Relaxed crystal structures

Sc2TaCo5B2 (P4/mbm), relaxed in r2SCAN:
{"group": "P4/mbm", "cell": {"a": 8.845, "c": 3.001}, "sites": [["Sc", "4g", 0.1757, 0.6757, 0], ["Ta", "2a", 0, 0, 0], ["Co", "2c", 0, 0.5, 0.5], ["Co", "8j", 0.0686, 0.2248, 0.5], ["B", "4g", 0.3819, 0.8819, 0]]}

Sc2TaCo5B2 (P4/mbm), relaxed in revTPSS:
{"group": "P4/mbm", "cell": {"a": 8.663, "c": 3.038}, "sites": [["Sc", "4g", 0.1749, 0.6749, 0], ["Ta", "2a", 0, 0, 0], ["Co", "2c", 0, 0.5, 0.5], ["Co", "8j", 0.0696, 0.224, 0.5], ["B", "4g", 0.3823, 0.8823, 0]]}
